Relaxed structures from a DFT study of these cases:
- an O vacancy with added H near the interface of amorphous SiO2 on amorphous InGaZnO4
- an O vacancy near the interface of amorphous SiO2 on amorphous InGaZnO4

They can include metastable forms and reference structures, such as a clean host or a free molecule. Learned potentials proposed many of the starting structures, and made any amorphous part.

A periodic cell (Ga20HIn20O149Si35Zn20, charge +3), relaxed in r2SCAN:
245
Lattice="11 0 0 0 11 0 0 0 26.3236" pbc="T T T"
O 6.852 4.562 0.035
Si 9.207 10.146 0.116
O 4.706 10.309 0.081
O 7.533 9.952 0.158
O 6.644 1.902 0.44
O 4.602 3.779 0.539
Zn 0.39 5.81 0.534
O 1.511 7.51 0.478
O 9.591 0.576 0.642
Zn 8.753 2.231 0.679
O 2.225 2.458 0.708
Ga 6.231 0.166 0.788
O 2.009 10.375 0.764
In 5.346 5.816 0.875
O 9.461 6.109 0.951
O 9.893 9.056 1.166
O 6.39 7.658 1.323
Ga 0.745 8.83 1.636
In 8.458 7.597 1.841
Zn 3.072 3.83 1.927
O 1.076 4.674 2.072
In 1.975 1.001 2.18
O 9.009 3.269 2.288
O 3.342 8.296 2.634
Zn 5.231 8.913 2.55
O 6.167 10.695 2.571
O 4.462 5.327 2.711
Ga 10.721 3.572 2.846
O 0.224 7.493 2.987
O 0.356 1.881 3.148
O 0.93 10.088 3.087
O 6.074 2.708 3.242
O 3.468 0.037 3.351
O 3.055 2.654 3.505
Zn 7.948 2.412 3.609
Zn 1.156 5.919 3.574
O 8.275 8.525 3.688
Ga 5.704 4.418 3.793
Zn 3.978 6.889 3.83
Ga 2.59 9.503 3.784
O 7.145 5.563 3.993
Zn 7.552 10.284 3.983
In 5.062 1.097 4.061
In 10.77 0.359 4.439
O 8.722 0.832 4.513
O 10.481 4.55 4.45
O 5.36 8.156 4.462
In 10.124 7.978 4.672
O 2.554 6.136 4.89
Zn 7.011 7.34 5.03
Ga 2.536 2.283 5.216
In 8.519 4.844 5.432
O 6.289 10.884 5.397
O 4.914 4.52 5.472
O 7.37 3.071 5.649
O 2.594 9.111 5.558
O 1.381 0.942 5.658
O 10.563 9.7 5.672
O 4.208 1.784 5.917
O 8.752 6.914 5.88
O 0.33 6.813 6.117
Zn 5.138 9.271 6.077
Zn 0.357 4.658 6.202
Ga 3.379 5.075 6.307
O 2.026 3.713 6.436
Ga 1.993 7.596 6.434
In 7.794 1.144 6.524
Ga 5.787 3.543 6.83
O 6.378 7.969 7.084
In 1.936 10.579 7.185
O 9.667 4.795 7.269
O 3.153 6.512 7.394
Ga 10.013 6.659 7.527
Ga 4.497 0.939 7.627
O 6.815 4.917 7.649
Zn 10.224 9.637 7.553
O 4.224 10.121 7.565
O 8.374 10.527 7.688
O 6.115 1.843 7.785
O 4.176 4 7.94
O 1.546 8.649 8.025
O 8.911 2.29 8.085
Ga 7.608 8.886 8.08
O 2.753 1.3 8.232
H 0.062 2.731 8.409
Ga 2.543 3.102 8.408
Zn 5.79 6.634 8.419
O 9.286 8.1 8.391
O 0.246 10.969 8.503
Ga 8.114 3.899 8.581
O 0.447 6.149 8.742
O 0.679 3.289 8.918
Zn 9.478 0.777 9.204
In 2.286 7.05 9.358
O 4.361 7.632 9.494
O 4.832 0.638 9.734
Ga 10.79 4.769 9.711
O 6.834 9.089 9.743
In 4.709 9.579 9.798
Ga 6.393 1.529 9.868
O 6.756 3.344 9.921
Zn 4.933 4.267 9.85
O 8.962 4.932 9.909
Zn 0.872 9.72 10.005
O 3.216 3.096 10.227
O 6.204 6.045 10.413
O 7.898 0.722 10.507
O 3.424 5.633 10.578
O 2.757 10.114 10.752
O 10.231 10.512 10.847
In 2.987 1.149 10.887
O 1.293 8.049 11.039
In 8.343 9.581 11.088
Ga 7.891 5.858 11.176
Ga 4.721 6.78 11.328
O 9.803 2.556 11.448
O 0.55 5.021 11.355
Zn 2.392 4.297 11.516
O 8.867 7.343 11.673
O 5.876 1.976 11.91
In 7.837 2.691 11.938
Ga 10.587 0.959 12.017
O 1.262 1.699 12.001
O 4.747 8.55 12.046
In 0.148 6.944 12.38
O 7.521 4.678 12.563
Zn 10.678 3.877 12.668
In 2.666 9 12.746
O 3.607 1.1 12.933
O 7.564 9.522 12.986
O 4.538 5.784 13.063
Si 5.152 1.469 13.294
O 2.416 4.222 13.449
O 2.166 6.921 13.378
O 9.856 0.057 13.477
O 10.184 5.548 13.641
Zn 8.487 7.876 13.62
Ga 5.711 9.183 13.604
O 10.381 8.421 13.693
O 1.316 10.227 13.745
O 5.876 0.108 13.792
Si 3.083 5.672 13.898
In 1.985 2.071 14.002
O 8.219 2.116 14.033
In 5.982 4.466 13.98
Zn 7.838 0.184 14.098
O 10.866 2.669 14.142
Si 10.803 9.905 14.193
O 5.163 2.677 14.337
O 6.587 7.693 14.411
O 4.011 9.197 14.533
Si 9.477 2.581 14.995
Si 9.76 5.501 15.211
O 8.655 6.705 15.447
O 9.091 4.066 15.523
O 3.446 5.669 15.467
O 6.403 5.329 15.705
Si 7.005 6.789 15.716
O 10.345 10.031 15.755
O 2.149 2.043 15.964
O 0.055 5.716 16.122
Si 3.983 9.669 16.115
O 9.713 1.573 16.224
O 5.339 10.528 16.305
O 7.858 10.821 16.373
O 2.691 10.53 16.526
Si 9.477 0.038 16.678
O 4.377 3.711 16.969
Si 3.596 5.113 17.001
O 6.624 7.529 17.083
O 4.128 8.419 17.113
Si 6.464 0.178 17.234
Si 2.423 1.021 17.16
O 6.238 1.775 17.341
O 2.096 4.958 17.605
Si 0.588 5.545 17.637
Si 4.915 2.539 17.933
Si 5.212 7.517 17.908
O 3.73 1.438 18.044
O 4.488 6.078 17.956
O 1.164 0.984 18.169
O 9.82 10.821 18.221
O 0.596 7.038 18.263
O 10.577 4.599 18.486
O 6.48 10.53 18.71
Si 10.846 0.778 19.064
O 10.002 2.141 19.302
O 5.328 3.155 19.376
O 5.675 8.098 19.351
O 2.606 8.135 19.623
Si 1.15 7.426 19.72
Si 10.307 3.649 19.773
Si 5.851 9.63 19.902
O 4.335 10.014 20.343
O 3.096 4.059 20.39
O 0.24 0.097 20.462
O 0.152 8.455 20.468
Si 4.676 3.908 20.638
O 1.306 6.067 20.573
O 0.631 3.542 20.678
O 9.116 4.239 20.739
O 5.227 5.422 20.858
Si 3.316 8.88 20.884
Si 1.752 4.606 21.071
O 6.736 9.802 21.233
Si 0.58 9.777 21.316
O 2.151 9.644 21.705
O 4.027 7.719 21.789
O 4.929 3.071 22.001
Si 4.978 6.446 22.083
Si 8.8 4.033 22.311
O 7.505 3.109 22.518
O 6.449 6.98 22.463
O 1.903 4.712 22.671
O 10.786 9.846 22.703
Si 6.716 10.42 22.746
O 6.046 0.889 22.814
Si 6.078 2.483 22.962
O 10.115 3.443 23.041
O 8.858 8.076 22.975
O 8.286 10.654 23.117
O 8.499 5.446 23.167
O 4.343 5.587 23.34
Si 7.787 6.935 23.312
Si 9.406 9.547 23.43
O 6.001 9.435 23.788
Si 2.901 5.034 23.875
O 5.77 2.916 24.507
Si 10.526 3.414 24.608
O 2.303 6.287 24.744
O 2.95 3.656 24.752
O 0.695 2.334 24.871
O 7.454 6.982 24.928
O 2.832 9.059 25.035
O 9.712 9.59 25.017
O 2.943 0.877 25.097
O 10.847 4.917 25.193
Si 2.232 2.338 25.404
O 9.093 3.146 25.37
In 8.661 5.261 25.581
In 6.031 8.53 25.574
Si 2.719 7.551 25.659
Si 3.108 10.443 25.871
Si 5.913 3.221 26.079
O 4.286 7.251 26.1

A periodic cell (Ga20HIn20O149Si35Zn20, charge +3), relaxed in HSE06:
245
Lattice="11 0 0 0 11 0 0 0 26.3236" pbc="T T T"
O 6.787 4.6 0.034
O 7.422 9.971 0.088
Si 9.092 10.09 0.11
O 6.584 1.941 0.453
O 4.538 3.817 0.502
O 1.39 7.542 0.533
Zn 8.736 2.19 0.587
O 2.129 2.553 0.64
Zn 0.301 5.757 0.556
Ga 6.146 0.196 0.718
O 9.493 0.5 0.674
In 5.253 5.846 0.829
O 2.048 10.51 0.765
O 9.366 6.086 0.931
O 9.69 8.969 1.173
O 6.317 7.654 1.3
Ga 0.459 8.653 1.751
Zn 2.995 3.889 1.901
In 8.33 7.457 1.942
In 1.972 1.067 2.094
O 1.001 4.691 2.12
O 9.018 3.235 2.2
Zn 5.181 8.913 2.548
O 6.023 10.735 2.5
O 3.287 8.324 2.626
O 4.42 5.351 2.683
Ga 10.688 3.527 2.841
O 10.906 7.383 3.074
O 0.76 9.953 3.094
O 0.381 1.853 3.16
O 5.994 2.766 3.273
O 3.296 0.073 3.42
O 3.057 2.616 3.393
Zn 7.863 2.486 3.486
O 8.114 8.566 3.681
Ga 2.482 9.508 3.734
Ga 5.672 4.49 3.795
Zn 0.841 5.811 3.786
Zn 3.9 6.892 3.772
O 7.136 5.631 3.891
Zn 7.465 10.371 3.861
In 4.928 1.154 4.011
In 10.688 0.363 4.4
O 8.643 0.934 4.407
O 10.455 4.441 4.486
O 5.258 8.175 4.478
In 9.928 8.165 4.729
O 2.439 6.237 4.845
Ga 2.392 2.27 5.081
Zn 6.901 7.348 5.059
In 8.58 4.897 5.297
O 6.231 10.975 5.282
O 4.862 4.686 5.459
O 2.348 9.182 5.543
O 7.34 3.245 5.634
O 1.207 0.991 5.728
O 10.078 9.924 5.745
O 3.984 1.689 5.853
O 8.652 6.904 5.876
O 1.875 3.785 5.997
Zn 5.186 9.368 6.059
O 0.167 7.21 6.156
Ga 1.938 7.53 6.169
Ga 3.212 5.047 6.289
In 7.711 1.235 6.358
Ga 5.722 3.735 6.841
Zn 0.199 4.008 6.794
O 6.331 8.036 7.106
In 2.076 10.677 7.149
O 9.563 4.862 7.287
H 10.892 1.062 7.423
O 2.899 6.563 7.366
Ga 9.922 6.754 7.487
O 4.164 10.216 7.467
Ga 4.45 1.028 7.591
O 5.997 1.999 7.59
Zn 10.484 9.605 7.632
O 3.991 4.066 7.775
O 6.731 4.971 7.802
O 7.563 10.852 7.939
O 8.811 2.278 7.999
Ga 7.501 9.014 8.117
O 10.96 0.451 8.163
O 9.208 8.321 8.257
O 1.367 9.085 8.328
O 2.79 1.363 8.428
Zn 5.754 6.598 8.436
Ga 8.135 3.935 8.536
Ga 2.653 3.196 8.68
O 0.875 3.666 8.697
O 0.258 6.46 8.836
Ga 6.827 1.132 9.249
In 2.249 7.133 9.324
Zn 9.66 1.217 9.476
O 4.405 7.613 9.466
O 5.103 0.57 9.725
Ga 10.856 4.895 9.657
O 6.991 2.976 9.842
O 8.999 4.891 9.903
O 6.918 8.918 9.871
In 4.859 9.523 9.981
Zn 1.085 9.69 10.218
O 3.481 3.144 10.401
Zn 5.357 3.799 10.514
O 7.977 0.578 10.623
O 6.134 5.734 10.581
O 3.162 5.815 10.685
O 10.427 10.521 10.726
O 2.957 10.132 10.893
In 3.257 1.152 10.972
In 8.518 9.488 11.091
Ga 7.928 5.758 11.209
O 1.426 8.04 11.191
O 9.868 2.361 11.271
Ga 4.668 6.651 11.332
O 0.514 4.98 11.363
Zn 2.379 4.32 11.558
O 8.863 7.273 11.669
In 7.837 2.421 11.801
Ga 10.774 0.892 12.038
O 1.415 1.67 11.951
O 5.753 2.442 12.146
O 4.822 8.425 12.057
Zn 10.474 3.849 12.533
O 7.728 4.462 12.524
In 0.327 6.85 12.479
In 2.769 8.926 12.825
O 7.672 9.448 12.987
O 3.657 1.182 13.068
O 4.615 5.615 13.077
Si 5.19 1.544 13.437
O 9.95 10.95 13.395
O 5.974 0.125 13.517
O 2.456 4.192 13.496
O 2.288 6.869 13.471
Ga 5.818 9.141 13.549
O 10.233 5.495 13.64
Zn 8.551 7.775 13.615
O 10.447 8.333 13.685
O 1.376 10.133 13.765
O 8.274 2.012 13.945
In 6.143 4.267 13.934
In 2.001 2.135 14.015
O 10.854 2.598 13.96
Si 3.191 5.596 13.95
Zn 7.898 0.099 14.066
Si 10.861 9.817 14.18
O 6.646 7.675 14.434
O 4.138 9.231 14.505
O 5.312 2.559 14.651
Si 9.519 2.502 14.898
Si 9.794 5.422 15.199
O 8.69 6.615 15.431
O 9.137 3.971 15.455
O 3.497 5.641 15.518
O 6.438 5.263 15.614
Si 7.04 6.712 15.694
O 10.334 9.96 15.718
O 2.086 2.009 15.977
O 9.822 1.512 16.12
O 0.077 5.643 16.116
Si 4.09 9.72 16.08
O 5.402 10.659 16.201
O 7.895 10.865 16.354
O 2.764 10.524 16.49
Si 9.521 0.012 16.639
O 4.382 3.731 17.07
Si 3.608 5.127 17.057
O 6.702 7.402 17.096
O 4.302 8.492 17.081
Si 6.503 0.23 17.216
Si 2.447 0.994 17.153
O 6.288 1.813 17.426
O 2.101 4.99 17.642
Si 0.585 5.549 17.643
Si 5.293 7.514 17.903
O 3.762 1.415 18.015
Si 4.929 2.535 17.983
O 4.48 6.132 17.979
O 1.222 0.905 18.201
O 0.553 7.063 18.216
O 9.856 10.823 18.181
O 10.563 4.618 18.489
O 6.478 10.503 18.647
Si 10.868 0.768 19.052
O 10.047 2.148 19.248
O 5.738 8.098 19.346
O 5.285 3.11 19.454
O 2.561 8.195 19.552
Si 1.123 7.459 19.666
Si 10.276 3.656 19.759
Si 5.858 9.64 19.869
O 4.332 10.014 20.279
O 3.032 4.018 20.44
O 0.127 8.46 20.449
O 0.177 0.098 20.474
O 1.317 6.089 20.485
O 0.565 3.595 20.709
Si 4.61 3.881 20.688
O 9.041 4.208 20.686
Si 3.285 8.91 20.819
O 5.147 5.399 20.877
Si 1.702 4.649 21.07
O 6.729 9.867 21.194
Si 0.549 9.775 21.31
O 3.977 7.737 21.713
O 2.131 9.675 21.654
O 4.859 3.062 22.055
Si 4.912 6.471 22.057
Si 8.727 4.046 22.264
O 6.392 6.995 22.406
O 7.443 3.117 22.488
O 1.819 4.853 22.66
O 10.77 9.805 22.708
Si 6.707 10.429 22.726
O 6.031 0.891 22.844
Si 6.039 2.482 22.977
O 10.047 3.478 22.996
O 8.809 8.073 22.957
O 8.425 5.458 23.109
O 8.278 10.652 23.098
O 4.258 5.68 23.345
Si 7.718 6.945 23.27
Si 9.377 9.53 23.426
O 5.998 9.408 23.73
Si 2.815 5.131 23.874
O 5.75 2.93 24.515
Si 10.456 3.451 24.558
O 2.874 3.728 24.701
O 0.631 2.379 24.805
O 2.217 6.349 24.792
O 7.367 6.975 24.879
O 2.889 0.954 25.03
O 9.649 9.564 25.019
O 2.702 9.115 25.056
O 10.76 4.943 25.168
Si 2.166 2.403 25.344
O 9.028 3.166 25.317
In 8.583 5.28 25.548
In 5.958 8.547 25.535
Si 2.605 7.624 25.709
Si 3.053 10.527 25.827
Si 5.865 3.255 26.08
O 4.182 7.323 26.126
O 4.666 10.36 26.271

A periodic cell (Ga20HIn20O149Si35Zn20, charge +3), relaxed in HSE06:
245
Lattice="11 0 0 0 11 0 0 0 26.3236" pbc="T T T"
O 6.789 4.612 0.027
O 7.433 9.988 0.097
Si 9.102 10.131 0.101
O 6.59 1.956 0.465
O 4.546 3.828 0.517
O 1.404 7.55 0.534
Zn 8.727 2.233 0.639
Zn 0.298 5.777 0.569
Ga 6.156 0.212 0.737
O 9.489 0.54 0.675
O 2.143 2.579 0.67
In 5.263 5.857 0.835
O 2.049 10.521 0.792
O 9.366 6.112 0.928
O 9.721 9.008 1.154
O 6.326 7.669 1.3
Ga 0.488 8.69 1.737
Zn 3.006 3.909 1.933
In 8.352 7.514 1.914
In 1.979 1.094 2.12
O 0.981 4.709 2.147
O 9.004 3.276 2.256
Zn 5.197 8.921 2.549
O 6.036 10.743 2.515
O 3.3 8.331 2.625
O 4.415 5.362 2.687
Ga 10.687 3.537 2.873
O 0.357 1.854 3.149
O 10.915 7.414 3.058
O 0.775 9.968 3.108
O 5.975 2.761 3.273
O 3.317 0.098 3.424
O 3.024 2.657 3.448
Zn 7.855 2.523 3.557
O 8.139 8.601 3.663
Ga 2.504 9.527 3.724
Ga 5.657 4.485 3.801
Zn 0.845 5.856 3.781
Zn 3.903 6.902 3.784
O 7.106 5.642 3.906
Zn 7.489 10.401 3.862
In 4.951 1.149 4.061
In 10.698 0.372 4.409
O 8.662 0.946 4.431
O 5.265 8.186 4.477
O 10.47 4.431 4.556
In 9.954 8.21 4.721
O 2.45 6.209 4.855
Zn 6.921 7.386 5.035
Ga 2.43 2.279 5.146
In 8.542 4.94 5.311
O 6.27 10.973 5.306
O 4.838 4.643 5.464
O 2.382 9.173 5.525
O 7.357 3.249 5.594
O 1.234 0.984 5.729
O 8.666 6.953 5.844
O 10.122 9.942 5.78
O 4.007 1.667 5.909
O 0.194 7.169 6.093
Zn 5.221 9.371 6.063
O 1.894 3.745 6.161
Ga 1.953 7.536 6.171
Ga 3.221 5.059 6.317
In 7.745 1.254 6.389
Zn 0.116 4.084 6.597
Ga 5.693 3.707 6.848
O 6.373 8.058 7.109
In 2.147 10.646 7.128
H 0.134 1.018 7.249
O 9.56 4.935 7.279
O 2.957 6.601 7.356
Ga 9.961 6.801 7.457
O 4.201 10.199 7.47
O 6.046 2.01 7.579
Ga 4.52 1 7.695
Zn 10.462 9.72 7.719
O 3.974 4.072 7.813
O 6.706 4.983 7.767
O 8.876 2.399 7.925
O 7.649 10.876 7.987
O 0.06 0.55 8.096
Ga 7.539 9.025 8.133
O 9.252 8.339 8.247
O 1.377 9.082 8.298
O 2.802 1.337 8.441
Zn 5.757 6.617 8.415
Ga 8.096 3.979 8.53
Ga 2.594 3.168 8.634
O 0.734 3.498 8.779
O 0.343 6.43 8.76
Zn 10.266 1.946 9.216
Ga 6.947 1.072 9.338
In 2.303 7.145 9.322
O 4.441 7.616 9.472
Ga 10.846 4.936 9.631
O 5.141 0.572 9.659
O 7.027 2.951 9.826
O 8.992 4.931 9.878
O 6.952 8.914 9.879
In 4.908 9.518 10.027
Zn 1.106 9.655 10.204
O 3.448 3.133 10.365
Zn 5.351 3.754 10.496
O 6.144 5.698 10.588
O 3.186 5.803 10.669
O 10.427 10.423 10.672
O 7.82 0.52 10.872
In 3.219 1.142 10.925
O 2.987 10.115 10.875
O 9.896 2.376 11.149
In 8.528 9.509 11.133
Ga 7.931 5.756 11.222
O 1.459 8.018 11.181
O 0.511 4.997 11.334
Ga 4.688 6.624 11.342
Zn 2.383 4.321 11.537
O 8.865 7.264 11.685
In 7.854 2.413 11.798
Ga 10.722 0.83 11.885
O 1.369 1.616 11.885
O 4.833 8.405 12.059
O 5.742 2.498 12.151
Zn 10.482 3.856 12.503
O 7.774 4.442 12.525
In 0.33 6.855 12.474
In 2.775 8.915 12.825
O 3.636 1.204 13.012
O 7.67 9.419 13.042
O 4.611 5.587 13.073
O 9.949 10.961 13.324
Si 5.168 1.546 13.407
O 5.941 0.121 13.473
O 2.437 4.173 13.472
O 2.291 6.854 13.462
O 10.252 5.495 13.638
Zn 8.557 7.757 13.634
Ga 5.819 9.123 13.56
O 10.456 8.347 13.658
O 1.383 10.145 13.744
O 8.271 2.012 13.931
O 10.84 2.616 13.928
In 6.144 4.231 13.915
Si 3.181 5.57 13.939
Zn 7.87 0.111 14.021
In 1.954 2.091 13.962
Si 10.858 9.841 14.132
O 6.606 7.625 14.425
O 4.134 9.224 14.502
O 5.301 2.529 14.647
Si 9.517 2.508 14.877
Si 9.795 5.418 15.189
O 9.131 3.972 15.442
O 8.681 6.609 15.411
O 3.481 5.619 15.508
O 6.449 5.216 15.603
Si 7.024 6.676 15.681
O 10.32 9.984 15.667
O 2.09 1.986 15.928
O 9.827 1.523 16.1
O 0.063 5.64 16.123
Si 4.088 9.715 16.077
O 5.4 10.655 16.189
O 7.89 10.877 16.343
O 2.758 10.51 16.487
Si 9.516 0.022 16.61
Si 2.442 0.992 17.123
O 4.378 3.727 17.067
Si 3.595 5.116 17.05
O 6.694 7.363 17.088
O 4.308 8.487 17.076
Si 6.5 0.23 17.205
O 6.282 1.81 17.426
O 2.089 4.975 17.64
Si 0.574 5.538 17.648
Si 5.289 7.5 17.895
O 3.751 1.412 17.995
Si 4.92 2.529 17.978
O 4.46 6.127 17.971
O 1.213 0.927 18.169
O 0.545 7.05 18.223
O 9.861 10.822 18.15
O 10.557 4.608 18.499
O 6.476 10.494 18.634
Si 10.868 0.767 19.028
O 10.039 2.139 19.252
O 5.74 8.088 19.336
O 5.273 3.099 19.453
O 2.554 8.177 19.553
Si 1.114 7.447 19.672
Si 10.274 3.644 19.768
Si 5.853 9.633 19.854
O 4.325 10.004 20.259
O 0.192 0.088 20.442
O 3.031 4.024 20.443
O 1.302 6.081 20.499
O 0.121 8.453 20.452
O 0.565 3.581 20.719
Si 4.609 3.881 20.686
O 9.045 4.198 20.703
Si 3.283 8.902 20.81
O 5.154 5.398 20.871
Si 1.698 4.641 21.078
O 6.714 9.866 21.186
Si 0.55 9.775 21.296
O 2.131 9.668 21.648
O 3.984 7.737 21.708
O 4.86 3.071 22.058
Si 4.92 6.471 22.052
Si 8.732 4.048 22.282
O 6.399 6.996 22.403
O 7.444 3.126 22.513
O 1.822 4.843 22.669
O 10.767 9.825 22.692
Si 6.7 10.436 22.714
O 6.024 0.897 22.837
Si 6.035 2.488 22.983
O 10.047 3.48 23.024
O 8.813 8.087 22.963
O 8.434 5.469 23.119
O 8.272 10.664 23.074
O 4.263 5.681 23.341
Si 7.723 6.957 23.271
Si 9.376 9.551 23.413
O 6 9.418 23.73
Si 2.82 5.14 23.876
O 5.74 2.925 24.524
Si 10.462 3.462 24.585
O 2.88 3.748 24.723
O 0.639 2.394 24.838
O 2.226 6.37 24.78
O 7.37 6.992 24.88
O 9.651 9.611 25.006
O 2.895 0.972 25.066
O 2.709 9.135 25.073
O 10.771 4.959 25.18
Si 2.175 2.425 25.372
O 9.039 3.185 25.353
In 8.587 5.298 25.547
In 5.964 8.564 25.536
Si 2.617 7.635 25.707
Si 3.058 10.541 25.853
Si 5.866 3.264 26.085
O 4.193 7.332 26.125
O 4.672 10.373 26.294

A periodic cell (Ga20In20O150Si35Zn20), relaxed in r2SCAN:
245
Lattice="11 0 0 0 11 0 0 0 26.3236" pbc="T T T"
O 6.852 4.5 0.052
Si 9.269 10.02 0.137
O 4.697 10.243 0.106
O 7.576 9.914 0.173
O 6.67 1.847 0.391
O 9.705 0.492 0.485
O 1.492 7.426 0.516
Zn 8.793 2.098 0.599
O 4.594 3.718 0.564
Zn 0.407 5.727 0.567
Ga 6.245 0.112 0.734
O 2.129 2.455 0.695
O 2.042 10.384 0.8
In 5.359 5.755 0.939
O 9.505 5.994 0.982
O 6.559 7.449 1.173
O 9.934 8.976 1.214
Zn 2.972 3.825 1.948
In 8.549 7.5 1.912
Ga 0.859 8.626 1.913
O 8.998 3.228 2.142
O 1.04 4.665 2.149
In 1.896 0.96 2.166
O 6.073 10.778 2.509
O 4.272 5.351 2.686
Zn 4.663 9.332 2.687
Ga 10.663 3.538 2.82
O 2.673 8.392 2.82
O 10.923 7.391 3.1
O 0.365 1.901 3.212
O 5.951 2.823 3.193
O 0.689 10.129 3.153
O 3.519 10.868 3.277
O 3.075 2.476 3.398
Zn 7.817 2.525 3.459
Zn 3.672 6.95 3.687
O 8.081 8.514 3.658
Ga 5.536 4.497 3.814
O 6.996 5.615 3.895
Zn 0.767 5.796 3.858
Zn 7.447 10.3 3.862
In 5.003 1.17 4.03
Ga 2.263 9.789 4.105
O 8.541 0.907 4.261
O 5.081 8.21 4.27
In 10.603 0.481 4.532
O 10.404 4.414 4.471
In 9.893 8.17 4.751
O 2.417 6.066 4.89
Zn 6.795 7.367 4.916
Ga 2.49 2.186 5.138
O 1.681 0.504 5.285
In 8.509 4.895 5.277
O 6.223 10.888 5.293
O 4.743 4.558 5.481
O 7.362 3.177 5.58
O 2.526 9.008 5.727
O 8.598 6.874 5.814
O 10.014 9.912 5.763
O 4.136 1.749 5.881
Zn 5.043 9.349 5.972
O 0.145 7.101 6.093
O 1.817 3.554 6.185
Ga 1.911 7.374 6.199
In 7.865 1.199 6.353
O 10.294 1.635 6.406
Ga 3.132 4.914 6.386
Zn 10.938 3.558 6.73
Ga 5.716 3.643 6.784
O 6.251 8.013 6.858
In 2.057 10.623 7.188
O 9.477 4.763 7.273
O 2.807 6.423 7.449
Ga 9.906 6.661 7.44
O 10.885 0.818 7.51
O 6.099 1.972 7.542
O 4.206 10.181 7.533
Ga 4.535 1.004 7.693
O 6.596 5.011 7.736
Zn 10.288 9.785 7.733
O 3.948 3.972 7.913
Ga 7.458 9.001 7.861
O 7.75 10.821 7.922
O 9.138 8.237 8.096
O 2.753 1.302 8.255
O 8.564 2.285 8.383
O 1.146 9.206 8.369
Zn 5.793 6.851 8.52
Ga 7.964 4.044 8.586
Ga 2.454 3.044 8.664
O 0.612 3.431 8.799
O 0.22 6.366 8.822
Zn 10.238 1.759 9.206
Ga 7.03 1.273 9.272
In 2.157 7.09 9.401
O 4.207 7.694 9.478
O 6.736 8.721 9.549
O 5.201 0.674 9.608
Ga 10.745 4.847 9.719
Zn 4.981 4.197 9.819
In 4.809 9.62 9.84
O 6.69 3.219 9.872
O 8.887 4.989 9.888
Zn 1.177 9.912 10.25
O 0.136 0.466 10.279
O 3.361 3.115 10.319
O 6.089 5.965 10.464
In 8.626 9.289 10.634
O 3.224 5.695 10.684
O 7.849 0.732 10.879
O 3.08 10.339 10.988
Ga 7.82 5.828 11.197
O 1.438 8.195 11.152
In 3.635 1.314 11.291
O 9.835 2.737 11.317
O 0.528 5.089 11.367
Ga 4.609 6.736 11.354
Zn 2.311 4.202 11.614
In 7.672 2.688 11.716
O 8.979 7.148 11.674
Ga 10.93 1.31 11.894
O 1.614 2.078 12.109
O 4.781 8.469 12.09
O 5.54 2.227 12.218
In 0.231 6.974 12.381
O 7.518 9.355 12.526
O 7.528 4.614 12.567
Zn 10.47 4.012 12.656
In 2.799 9.049 12.841
Zn 7.993 0.189 12.945
O 10.052 0.041 12.961
O 4.582 5.776 13.144
O 3.667 1.055 13.489
O 2.218 6.984 13.468
Zn 8.526 7.951 13.452
Ga 5.856 9.201 13.527
O 2.459 4.3 13.585
O 10.399 8.462 13.601
O 6.098 0.092 13.704
Si 5.24 1.478 13.666
O 10.231 5.616 13.705
O 8.245 2.016 13.787
O 1.385 10.247 13.752
O 10.817 2.635 14.039
In 6.023 4.381 14.005
Si 3.135 5.739 13.977
Si 10.823 9.983 13.966
In 2.003 2.241 14.173
O 6.837 7.884 14.501
O 4.166 9.232 14.573
Si 9.383 2.523 14.835
O 5.45 2.602 14.783
Si 9.753 5.448 15.24
O 8.988 4.022 15.353
O 10.197 10.182 15.451
O 6.364 5.474 15.632
O 3.452 5.77 15.563
O 8.742 6.656 15.644
Si 7.107 6.86 15.752
O 0.077 5.495 16.15
Si 4.084 9.776 16.118
O 9.584 1.615 16.15
O 2.04 2.155 16.151
O 5.372 10.72 16.322
O 2.762 10.624 16.503
Si 9.453 0.061 16.574
O 7.881 10.732 16.674
O 4.465 3.807 17.048
Si 3.64 5.182 17.064
O 6.68 7.549 17.145
Si 2.507 1.075 17.227
O 4.228 8.565 17.174
Si 6.501 0.242 17.334
O 6.381 1.855 17.452
O 2.152 4.956 17.69
Si 0.61 5.441 17.66
Si 5.264 7.587 17.938
O 3.86 1.49 18.03
Si 5.027 2.605 17.955
O 4.488 6.179 18.02
O 10.114 10.75 18.007
O 0.538 6.947 18.274
O 1.393 0.966 18.39
O 10.624 4.479 18.515
O 6.33 10.622 18.825
Si 10.956 0.677 19.025
O 10.056 2.006 19.264
O 5.392 3.177 19.43
O 5.69 8.125 19.413
O 2.54 8.078 19.646
Si 1.101 7.331 19.729
Si 10.332 3.506 19.768
Si 5.779 9.653 19.98
O 3.095 3.968 20.42
O 4.247 9.969 20.426
O 0.172 10.948 20.44
O 0.09 8.318 20.519
O 1.29 5.963 20.56
O 0.633 3.434 20.715
Si 4.676 3.864 20.682
O 9.092 4.059 20.682
O 5.194 5.383 20.902
Si 3.246 8.807 20.92
Si 1.745 4.517 21.089
Si 0.508 9.665 21.336
O 6.66 9.799 21.319
O 3.966 7.65 21.816
O 2.071 9.538 21.751
O 4.926 3.002 22.028
Si 4.951 6.408 22.121
Si 8.783 3.925 22.263
O 7.504 2.985 22.515
O 6.416 6.964 22.466
O 1.905 4.676 22.683
O 10.72 9.801 22.717
O 5.998 0.823 22.944
O 8.834 8.006 22.888
Si 6.666 10.352 22.854
Si 6.065 2.422 23.006
O 10.114 3.384 22.999
O 8.479 5.369 23.004
Si 7.797 6.837 23.248
O 8.239 10.567 23.218
O 4.341 5.54 23.378
Si 9.362 9.44 23.46
Si 2.887 5.008 23.904
O 5.962 9.349 23.884
O 5.753 2.921 24.519
Si 10.523 3.372 24.569
O 2.299 6.278 24.74
O 0.698 2.286 24.799
O 2.937 3.628 24.768
O 7.521 6.856 24.858
O 9.685 9.367 25.034
O 2.958 0.855 25.111
O 2.793 9.024 25.081
O 10.853 4.861 25.17
O 9.087 3.096 25.315
Si 2.21 2.303 25.405
In 8.663 5.196 25.641
Si 2.699 7.514 25.713
In 6.118 8.401 25.653
Si 3.107 10.415 25.9
Si 5.908 3.18 26.103
O 4.248 7.216 26.195
